Relaxed structures: amorphous Si93Zr7 oxynitride with 45% N

A learned potential made each cell by melting and quenching, and DFT then relaxed it at 0 K.

A cell of the glass, with its volume free (N28O34Si35Zr3), relaxed in r2SCAN+rVV10:
100
Lattice="10.5189 0 0 0 10.5189 0 0 0 10.5189" pbc="T T T"
O 1.921 8.716 0.09
O 0.803 5.519 0.242
Si 9.619 1.546 0.316
Si 3.645 4.492 0.334
O 5.001 3.507 0.37
N 0.039 2.984 0.607
Zr 6.738 5.199 0.647
O 4.359 9.903 0.565
N 8.847 5.508 0.758
Si 1.764 2.834 0.925
O 4.649 5.725 1.098
N 7.048 9.225 1.078
N 2.641 1.405 1.294
O 10.416 7.925 1.491
Si 1.463 8.301 1.574
N 8.792 1.068 1.72
N 2.524 4.203 1.739
Si 5.446 9.406 1.748
Si 1.473 5.504 1.774
Si 9.571 6.57 1.882
N 2.387 6.932 1.986
Si 7.674 10.412 2.167
Si 4.003 6.593 2.297
N 4.916 8.033 2.6
O 1.798 9.539 2.562
N 6.006 0.288 2.666
Si 2.277 0.564 2.682
N 6.854 4.975 2.842
O 8.344 7.17 2.759
N 0.191 5.69 2.871
O 5.022 2.88 3.244
O 9.442 3.489 3.316
O 8.521 9.831 3.49
Zr 9.593 1.599 3.642
N 1.21 1.454 3.702
Si 5.2 1.333 3.808
Si 5.556 4.374 3.766
N 4.465 5.785 3.774
Si 7.637 6.127 3.808
N 3.595 0.543 4.044
Si 10.043 4.744 4.116
Si 5.142 7.324 4.205
O 6.647 7.085 4.711
Si 2.407 1.662 4.863
O 8.128 1.965 4.927
N 8.886 5.726 4.923
O 4.251 8.252 5.137
Si 8.474 9.541 5.116
O 2.891 3.17 5.205
O 0.48 4.048 5.238
O 6.242 4.075 5.25
O 5.726 1.59 5.343
O 6.852 9.713 5.306
O 9.948 10.488 5.288
O 2.255 5.915 5.423
Si 3.387 9.574 5.528
N 1.781 8.737 5.739
Si 6.93 2.669 5.766
Si 1.951 4.375 5.814
N 2.191 0.606 6.228
Si 0.749 10.039 6.237
N 8.896 8.394 6.331
Si 9.059 6.648 6.397
Si 1.641 7.109 6.37
O 0.147 6.591 6.779
Si 6.25 9.697 6.84
N 4.537 10.126 6.776
N 7.491 2.862 7.397
O 2.001 4.216 7.418
Si 3.455 0.663 7.533
N 7.916 5.902 7.51
O 6.355 8.217 7.475
N 7.593 0.02 7.614
O 2.56 7.097 7.682
N 0.075 10.038 7.795
O 5.107 6.068 7.862
Si 8.96 9.388 7.895
N 3.825 2.195 8.035
Si 8.073 4.307 8.24
Si 6.56 6.771 8.185
O 1.06 1.943 8.357
Si 2.347 2.975 8.387
Si 7.414 1.484 8.51
Si 3.782 6.648 8.608
O 9.601 4.283 8.889
Si 0.962 0.414 8.952
N 2.699 10.473 8.957
O 4.161 8.062 9.342
O 6.066 1.255 9.404
N 8.816 8.686 9.36
O 7.107 4.208 9.534
O 8.647 1.692 9.55
O 3.312 5.552 9.648
N 6.646 6.965 9.915
N 2.64 3.227 10.017
Si 3.284 9.231 9.969
Zr 4.295 1.731 10.185
Si 7.564 8.304 10.273
O 0.229 0.423 10.392
Si 10.016 4.561 10.456

A cell of the glass, with its volume free (N28O34Si36Zr2), relaxed in r2SCAN+rVV10:
100
Lattice="10.5647 0 0 0 10.5647 0 0 0 10.5647" pbc="T T T"
O 6.873 10.128 0.143
N 3.023 1.684 0.22
O 5.79 2.642 0.29
O 0.62 3.556 0.515
N 7.41 4.934 0.703
Si 1.358 7.634 0.692
O 1.167 5.997 0.86
Si 6.433 3.668 1.377
O 2.785 7.786 1.439
Si 6.063 9.73 1.491
Si 0.276 10.379 1.484
N 4.323 9.892 1.642
Si 3.332 0.783 1.678
Si 1.205 4.643 1.7
N 0.344 8.701 1.664
Si 7.934 6.013 1.884
O 6.479 8.2 1.979
O 9.462 0.448 2.072
O 2.606 3.978 2.117
N 9.354 6.647 2.104
N 1.604 0.805 2.183
O 5.154 4.268 2.183
O 7.41 2.84 2.38
Si 3.507 8.619 2.605
N 6.734 0.189 2.684
N 4.268 1.786 2.688
Si 3.941 3.488 2.92
Si 9.963 7.933 2.931
O 0.243 4.616 2.967
Si 8.353 10.514 3.165
N 6.914 5.928 3.255
O 4.466 7.502 3.328
Si 6.07 7.422 3.389
O 8.804 9 3.463
Si 5.48 0.923 3.602
N 2.621 9.423 3.798
Si 1.406 1.066 3.905
Si 7.634 2.558 3.975
N 0.442 7.656 4.342
N 0.351 2.374 4.35
Si 10.35 3.972 4.377
N 8.43 1.103 4.459
O 6.097 2.206 4.523
O 3.773 3.747 4.494
N 8.569 3.894 4.493
O 4.938 10.252 4.474
Si 7.781 5.408 4.652
O 2.763 1.168 4.819
O 6.57 7.985 4.823
N 0.407 10.503 4.819
Si 1.363 8.983 4.874
O 8.887 6.516 5.005
Si 9.932 1.239 5.176
Si 3.497 10.161 5.335
Si 10.38 6.68 5.623
N 0.292 4.98 5.669
N 6.764 5.535 6.011
Zr 3.808 2.575 6.122
N 2.437 9.007 6.234
Si 6.701 7.296 6.286
N 4.161 0.567 6.642
O 9.821 2.112 6.759
N 1.916 2.978 6.796
O 2.509 5.862 6.785
Si 1.435 4.678 6.905
O 5.354 7.738 7.039
O 7.956 7.771 7.149
O 7.291 2.962 7.16
Si 6.45 4.398 7.204
N 0.038 7.418 7.155
O 4.788 4.138 7.258
Si 0.863 1.856 7.529
O 0.566 0.254 7.807
Zr 2.111 7.606 7.811
Si 4.914 0.108 8.045
Si 8.594 2.509 8.036
O 6.513 10.287 8.103
Si 9.228 7.583 8.224
O 0.866 4.975 8.462
Si 5.022 7.874 8.639
O 4.189 9.32 8.719
O 8.769 1.13 8.832
O 4.802 1.542 8.826
N 6.416 5.033 8.774
Si 4.66 5.106 8.8
Si 9.996 0.01 9.05
N 3.978 6.613 8.972
N 9.009 9.19 9.008
N 0.783 2.482 9.055
N 8.955 3.786 9.096
Si 7.294 9.433 9.279
Si 0.066 3.969 9.433
N 8.976 6.425 9.374
O 6.43 8.031 9.434
Si 7.936 5.199 9.602
O 3.876 3.961 9.653
O 1.385 8.028 9.692
Si 4.377 2.468 10.055
N 0.391 0.384 10.461
Si 1.322 1.837 10.517

A cell of the glass, with its volume free (N28O34Si35Zr3), relaxed in r2SCAN+rVV10:
100
Lattice="10.9138 0 0 0 10.9138 0 0 0 10.9138" pbc="T T T"
N 8.398 5.316 0.197
N 2.356 1.04 0.272
Si 9.67 7.949 0.321
Si 6.28 10.601 0.663
Si 2.555 2.622 0.841
O 6.276 3.725 0.796
N 2.899 9.615 0.779
O 8.696 2.765 1.089
Si 7.782 4.136 1.23
O 6.468 6.584 1.183
Si 2.801 7.978 1.154
O 4.066 2.618 1.391
O 10.779 4.79 1.405
N 6.028 9.239 1.515
Si 10.144 10.039 1.452
N 6.596 1.138 1.567
Si 2.132 10.864 1.609
Si 5.61 2.533 1.703
O 9.03 0.158 1.857
Si 8.224 1.506 2.046
N 4.062 7.198 2.007
O 0.6 10.639 1.963
Si 5.712 7.733 2.085
N 9.803 8.422 2.102
N 1.478 2.781 2.18
N 1.722 7.725 2.487
Si 0.852 4.332 2.563
O 7.788 4.52 2.833
O 2.725 0.531 3.022
O 5.839 2.886 3.273
Si 2.972 6.77 3.27
Si 0.269 8.072 3.279
N 2.199 5.204 3.369
Si 1.802 1.763 3.57
N 8.538 2.119 3.665
N 6.336 7.347 3.676
Si 7.272 3.328 3.889
N 10.496 6.718 4.005
Zr 8.411 7.466 4.048
N 0.116 3.984 4.182
O 0.448 9.343 4.288
N 0.419 1.176 4.388
Si 10.061 2.34 4.532
O 2.664 2.728 4.589
Si 2.007 4.182 4.724
N 3.675 7.234 4.785
Si 10.126 5.408 4.953
Si 5.408 7.303 5.08
N 8.491 5.706 5.186
O 6.858 3.682 5.387
Si 0.888 10.576 5.449
O 8.683 8.568 5.638
O 5.694 8.782 5.805
O 9.545 2.95 5.923
N 2.444 9.63 5.949
Si 7.246 5.066 6.15
Si 2.816 7.987 6.095
O 2.225 4.745 6.21
N 5.895 6.11 6.262
O 1.381 7.214 6.302
O 10.392 10.491 6.314
O 7.601 10.687 6.417
O 10.658 5.263 6.611
Si 8.995 9.803 6.639
Si 6.148 10.036 6.645
N 1.715 0.858 6.753
Si 1.256 5.795 7.02
N 4.864 0.113 7.11
Si 3.033 10.742 7.121
O 3.71 7.557 7.427
O 7.762 4.574 7.631
Zr 9.56 3.703 7.798
Si 0.826 1.424 8.086
O 10.189 1.88 8.1
Zr 4.847 6.05 8.068
N 9.153 9.541 8.34
O 6.373 9.473 8.417
O 1.665 2.786 8.559
O 3.867 4.392 8.607
N 1.557 5.666 8.674
O 0.774 8.373 8.805
N 3.266 10.267 8.802
Si 4.983 10.52 8.776
O 0.66 0.109 9.074
Si 2.36 4.131 9.15
Si 10.717 9.671 9.156
O 6.161 6.372 9.474
Si 7.86 9.343 9.453
O 10.322 4.204 9.616
Si 1.163 7.041 9.679
N 5.033 0.095 10.389
N 8.151 7.912 10.38
Si 3.308 10.729 10.443
O 7.549 10.547 10.461
N 10.683 6.729 10.62
O 2.455 7.229 10.645
Si 7.218 6.53 10.691
O 2.338 3.904 10.768
N 10.278 9.48 10.783
Si 10.082 5.161 10.869

A cell of the glass, with its volume free (N28O34Si35Zr3), relaxed in r2SCAN+rVV10:
100
Lattice="10.6725 0 0 0 10.6725 0 0 0 10.6725" pbc="T T T"
Si 10.57 3.577 0.023
O 1.45 6.077 0.031
O 3.389 2.468 0.118
Si 6.98 7.974 0.065
N 4.412 5.061 0.275
Si 10.647 10.084 0.286
O 0.426 8.443 0.416
O 6.828 9.578 0.383
O 9.974 5.041 0.531
Si 7.863 2.799 0.553
N 9.12 0.048 0.872
O 7.527 4.363 0.923
Si 3.964 3.648 1.107
Si 4.557 6.539 1.136
O 0.435 2.663 1.261
N 1.197 10.582 1.349
Si 8.665 5.45 1.419
N 7.752 7.006 1.43
Si 1.92 5.922 1.611
N 3.117 7.112 1.784
N 2.608 4.34 1.934
O 5.032 2.872 2.02
Si 0.925 1.37 2.14
N 7.819 2.026 2.107
Zr 1.702 8.699 2.393
Si 8.824 0.71 2.462
O 5.397 6.247 2.532
N 0.82 6.558 2.752
Si 6.784 7.094 2.901
O 2.227 1.849 2.99
Si 6.295 2.353 2.952
N 9.195 5.019 3.041
O 6.047 8.511 3.234
N 10.332 1.131 3.267
Si 2.359 3.413 3.281
O 3.349 9.116 3.309
O 6.664 3.785 3.665
N 8.594 10.125 3.724
N 6.013 0.934 3.784
Si 0.012 5.537 3.798
O 1.087 4.151 4.109
Si 7.873 4.745 4.091
Si 10.209 10.353 4.143
Zr 4.097 7.62 4.304
N 0.855 9.383 4.328
N 7.283 6.358 4.352
O 3.427 3.614 4.496
Zr 6.67 10.004 4.515
N 2.681 6.087 5.421
Si 2.393 4.407 5.464
N 10.573 5.938 5.502
N 8.362 4.166 5.599
N 3.43 9.041 5.806
Si 1.767 9.459 5.809
O 5.865 2.62 5.921
N 5.776 7.926 5.926
O 3.567 1.408 6.126
Si 6.857 6.605 6.055
Si 1.311 6.631 6.314
O 1.342 0.283 6.395
O 5.664 10.522 6.425
Si 6.946 3.704 6.474
O 6.136 5.156 6.519
Si 9.312 5.278 6.52
Si 5.083 1.402 6.616
N 1.724 3.336 6.665
O 1.195 8.189 6.678
Si 4.821 9.059 6.746
Si 2.156 1.627 6.884
N 8.319 6.605 7.04
N 9.235 9.266 7.229
O 9.865 1.453 7.694
O 1.424 5.786 7.734
N 7.542 2.822 7.815
N 9.908 4.244 7.759
Si 0.909 4.255 7.948
Si 8.976 7.851 8.101
O 5.161 1.591 8.23
Si 9.519 10.575 8.201
Si 9.141 2.795 8.332
O 4.706 8.965 8.354
O 2.379 1.463 8.489
O 4.419 6.332 8.53
O 3.488 3.899 8.612
O 10.402 7.337 8.884
O 8.095 0.085 9
Si 6.325 2.447 8.956
O 5.917 4.007 9.199
Si 4.586 4.9 9.263
Si 4.162 7.766 9.3
Si 2.621 2.766 9.414
O 7.886 7.809 9.405
O 0.005 10.347 9.373
N 1.12 3.574 9.508
O 2.534 7.998 9.473
Si 1.016 7.421 9.886
N 9.184 2.81 10.084
N 6.779 1.731 10.431
Si 7.661 0.188 10.531
N 5.266 7.594 10.66

A cell of the glass, with its volume free (N28O34Si36Zr2), relaxed in r2SCAN+rVV10:
100
Lattice="10.966 0 0 0 10.966 0 0 0 10.966" pbc="T T T"
Zr 2.632 9.754 0.265
Si 4.326 7.431 0.647
N 4.096 0.488 0.768
Si 8.185 9.848 0.832
N 4.677 9.036 0.862
O 3.268 3.741 1.09
O 2.675 7.513 1.179
N 7.007 0.098 1.255
Si 10.719 0.454 1.292
O 7.535 8.412 1.306
Si 8.537 4.289 1.368
N 4.979 6.061 1.388
O 9.401 1.527 1.536
O 9.662 10.101 1.453
Si 5.332 10.471 1.514
O 7.498 3.022 1.663
N 1.299 10.352 1.688
N 7.778 5.709 1.943
Si 7.862 1.44 1.987
Si 3.956 4.847 2.033
N 9.981 4.186 2.3
N 0.715 1.646 2.369
Si 6.177 5.6 2.527
Si 7.86 7.352 2.464
Si 2.217 7.205 2.756
N 5.288 4.186 2.939
Si 1.454 0.328 3.129
Si 10.847 2.891 3.13
N 2.919 5.656 3.114
N 0.558 6.916 3.082
O 9.074 8.072 3.24
N 5.214 10.213 3.268
Si 10.739 5.324 3.371
O 7.852 1.085 3.607
N 6.509 6.936 3.585
O 2.759 8.562 3.569
N 0.797 4.107 3.953
Si 3.688 9.824 4.035
N 2.9 0.442 4.126
Si 10.316 7.558 4.138
O 0.487 10.709 4.323
O 10.054 2.255 4.417
Si 2.28 4.687 4.407
Si 5.013 3.63 4.488
O 9.785 6.035 4.534
N 3.326 3.366 4.749
Si 5.918 9.949 4.838
Si 8.84 1.362 4.896
O 5.213 1.936 4.909
Si 7.002 7.263 5.122
N 7.246 8.907 5.133
Si 3.428 1.686 5.208
O 5.956 4.462 5.437
O 10.604 8.533 5.38
O 4.442 9.452 5.444
O 2.148 5.822 5.548
Si 10.914 10.123 5.709
O 7.864 2.349 5.831
N 9.333 10.914 5.82
N 6.584 0.039 6.051
Si 6.406 1.68 6.153
Si 7.968 9.978 6.317
N 7.332 6.466 6.502
N 3.219 1.394 6.916
Si 2.107 6.114 7.121
N 1.118 10.122 7.064
Zr 6.9 4.436 7.278
N 5.827 2.571 7.422
O 1.209 7.408 7.436
O 3.624 6.388 7.584
N 8.216 9.011 7.652
Si 1.89 0.574 7.761
O 1.396 4.798 7.773
Si 7.369 7.513 7.853
O 0.591 1.557 8.09
Si 4.469 1.962 8.136
O 8.661 4.524 8.192
O 5.812 7.85 8.188
Si 1.089 8.793 8.259
O 5.756 5.3 8.613
Si 4.817 6.639 8.636
O 4.867 0.573 8.955
O 10.622 8.84 9.022
Si 9.042 8.692 9.122
N 8.427 7.044 9.174
Si 1.033 4.734 9.36
Si 9.08 5.457 9.447
O 2.171 8.892 9.434
N 2.318 0.575 9.555
N 3.956 2.744 9.633
O 10.702 5.629 9.628
Si 0.878 1.601 9.718
N 1.206 3.201 10.147
O 2.453 5.245 10.055
O 4.275 7.064 10.06
Si 3.923 1.072 10.206
O 8.399 9.682 10.209
Si 2.851 3.706 10.49
O 10.846 0.77 10.64
O 8.687 4.55 10.747

A cell of the glass, with its volume free (N28O34Si35Zr3), relaxed in r2SCAN+rVV10:
100
Lattice="10.5306 0 0 0 10.5306 0 0 0 10.5306" pbc="T T T"
Si 9.344 3.064 0.009
Si 1.635 1.851 0.119
N 9.955 4.632 0.161
O 7.257 5.746 0.187
O 1.836 0.215 0.334
Si 7.201 7.469 0.272
O 2.09 8.334 0.323
N 7.133 0.592 0.685
N 1.504 5.779 0.675
O 4.53 1.633 0.85
Si 2.786 6.83 0.813
N 5.826 7.932 1.189
N 8.318 8.272 1.227
N 2.036 2.604 1.504
O 8.973 2.554 1.533
Si 1.638 9.669 1.515
Si 0.149 5.252 1.617
Si 7.605 1.698 1.79
O 0.258 9.023 1.933
O 6.474 2.839 2.143
O 5.573 5.332 2.322
O 10.034 6.531 2.338
Si 5.196 6.917 2.321
Si 9.53 8.07 2.345
N 3.461 6.979 2.367
Zr 3.91 1.256 2.629
Zr 6.894 9.315 2.608
N 0.26 4.164 2.943
N 2.416 10.202 2.905
O 5.34 0.006 3.027
Si 1.778 3.286 2.971
Si 6.503 4.209 2.996
O 7.989 0.779 3.119
O 8.015 4.749 3.131
O 2.798 4.55 3.242
Si 2.937 6.058 3.72
O 0.009 0.688 3.841
O 5.755 7.527 3.766
N 8.92 8.548 3.842
Si 9.364 4.2 3.868
Si 1.605 0.635 4.072
N 2.386 2.113 4.071
Si 9.081 1.156 4.309
O 1.516 6.73 4.323
O 5.816 3.728 4.365
O 8.981 2.741 4.461
O 6.817 9.367 4.951
N 3.989 6.086 5.084
N 9.602 5.167 5.232
Si 5.094 7.448 5.314
Si 8.518 9.118 5.327
Si 0.61 5.845 5.425
O 1.766 0.012 5.656
N 8.535 0.349 5.668
N 4.062 8.674 5.733
Si 6.816 0.221 5.89
Si 5.899 3.233 5.892
N 5.748 1.533 6.056
Zr 2.261 8.496 6.131
N 1.759 4.816 6.151
Si 3.47 5.031 6.333
O 0.327 7.147 6.428
O 7.28 3.873 6.487
O 6.19 7.019 6.458
O 4.516 3.795 6.562
Si 8.806 4.496 6.707
O 1.96 2.49 7.01
N 8.768 8.602 7.027
Si 1.998 0.918 7.099
N 9.918 3.538 7.427
Si 1.004 3.758 7.357
N 6.3 10.011 7.367
O 3.513 0.46 7.479
Si 5.126 0.725 7.551
N 8.493 5.966 7.591
Si 9.672 7.205 7.612
O 0.637 0.464 7.825
O 3.628 5.78 7.791
Si 7 6.745 7.837
O 2.09 8.637 8.141
Si 7.673 9.413 8.204
O 6.065 5.56 8.597
N 8.369 0.366 8.808
O 1.48 4.481 8.784
N 5.543 1.514 8.977
Si 10.082 0.491 9.063
Si 4.422 5.415 9.136
N 0.145 6.995 9.059
N 7.214 7.959 9.081
Si 1.084 8.417 9.376
O 2.825 2.196 9.524
Si 7.144 1.319 9.703
Si 0.607 5.446 9.742
O 10.472 9.521 9.652
N 7.719 3.067 9.8
N 4.963 4.003 9.949
Si 6.685 4.443 9.906
N 10.513 1.883 9.994
Si 4.393 2.353 9.968
O 3.884 6.514 10.188
